Relaxed structures: GaN/In0.0625Ga0.9375N on GaN(10−10)

Each layer is strained to the substrate's lattice, and an alloy is one quasirandom cell.

A superlattice of the two layers (Ga62In2N64), relaxed in r2SCAN:
128
Lattice="10.362 0 0 0 6.364 0 0 0 22.1758" pbc="T T T"
N 0.649 1.578 0.939
Ga 3.879 1.59 0.905
N 5.83 1.59 0.904
Ga 9.06 1.587 0.912
N 0.649 4.786 0.939
Ga 3.879 4.774 0.905
N 5.83 4.774 0.904
Ga 9.06 4.777 0.912
N 3.243 0 1.83
Ga 6.468 0 1.829
N 8.419 0 1.833
Ga 1.287 3.182 1.835
N 3.24 3.182 1.826
Ga 6.47 3.182 1.824
N 8.423 3.182 1.826
Ga 1.291 0 1.856
N 0.648 0 3.682
Ga 3.882 0 3.669
N 5.832 0 3.668
Ga 9.059 0 3.671
N 0.65 3.182 3.671
Ga 3.88 3.182 3.666
N 5.832 3.182 3.664
Ga 9.06 3.182 3.667
Ga 1.289 1.591 4.588
N 3.242 1.591 4.588
Ga 6.47 1.591 4.587
N 8.421 1.592 4.588
Ga 1.289 4.773 4.588
N 3.242 4.773 4.588
Ga 6.47 4.773 4.587
N 8.421 4.772 4.588
N 0.649 1.587 6.419
Ga 3.881 1.59 6.427
N 5.833 1.59 6.426
Ga 9.059 1.591 6.425
N 0.649 4.777 6.419
Ga 3.881 4.774 6.427
N 5.833 4.774 6.426
Ga 9.059 4.773 6.425
Ga 1.287 0 7.342
N 8.423 0 7.349
Ga 1.29 3.182 7.319
N 3.243 3.182 7.346
Ga 6.469 3.182 7.346
N 8.419 3.182 7.343
N 3.24 0 7.352
Ga 6.47 0 7.35
N 0.648 3.182 9.134
N 0.654 0 9.182
Ga 3.876 0 9.194
N 5.828 0 9.191
Ga 9.061 0 9.189
Ga 3.879 3.182 9.187
N 5.829 3.182 9.185
Ga 9.061 3.182 9.179
Ga 1.285 1.613 10.074
N 3.243 1.593 10.122
Ga 6.47 1.593 10.107
N 8.415 1.593 10.103
Ga 1.285 4.75 10.074
N 3.243 4.771 10.122
Ga 6.47 4.771 10.107
N 8.415 4.771 10.103
Ga 9.028 1.609 11.948
N 0.595 1.698 11.867
N 0.595 4.666 11.867
Ga 9.028 4.755 11.948
Ga 3.92 1.606 11.956
N 5.864 1.6 11.956
Ga 3.92 4.758 11.956
N 5.864 4.764 11.956
In 1.294 0 12.867
N 3.406 0 12.897
Ga 6.473 0 12.892
N 8.437 0 12.893
Ga 1.284 3.182 12.871
N 3.245 3.182 12.893
Ga 6.473 3.182 12.904
N 8.411 3.182 12.91
N 5.862 0 14.749
N 0.664 3.182 14.733
Ga 3.87 3.182 14.744
N 5.82 3.182 14.743
Ga 9.066 3.182 14.744
N 0.6 0 14.841
Ga 3.919 0 14.763
Ga 9.031 0 14.762
Ga 1.284 1.585 15.682
N 3.246 1.588 15.682
Ga 6.473 1.598 15.672
N 8.412 1.602 15.674
Ga 1.284 4.779 15.682
N 3.246 4.776 15.682
Ga 6.473 4.766 15.672
N 8.412 4.762 15.674
N 0.599 1.505 17.477
Ga 3.919 1.579 17.52
N 5.862 1.585 17.52
Ga 9.03 1.578 17.521
Ga 3.919 4.785 17.52
N 5.862 4.779 17.52
Ga 9.03 4.786 17.521
N 0.599 4.859 17.477
Ga 1.284 0 18.451
N 3.245 0 18.454
Ga 6.474 0 18.465
N 8.412 0 18.473
In 1.294 3.182 18.508
N 3.406 3.182 18.467
Ga 6.473 3.182 18.462
N 8.437 3.182 18.471
N 0.66 0 20.311
Ga 3.873 0 20.304
N 5.823 0 20.304
Ga 9.063 0 20.31
Ga 3.922 3.182 20.33
N 5.866 3.182 20.32
Ga 9.025 3.182 20.343
N 0.594 3.182 20.49
N 3.243 1.592 21.237
Ga 6.471 1.581 21.241
N 8.415 1.576 21.247
N 3.243 4.772 21.237
Ga 6.471 4.783 21.241
N 8.415 4.788 21.247
Ga 1.286 1.574 21.286
Ga 1.286 4.79 21.286
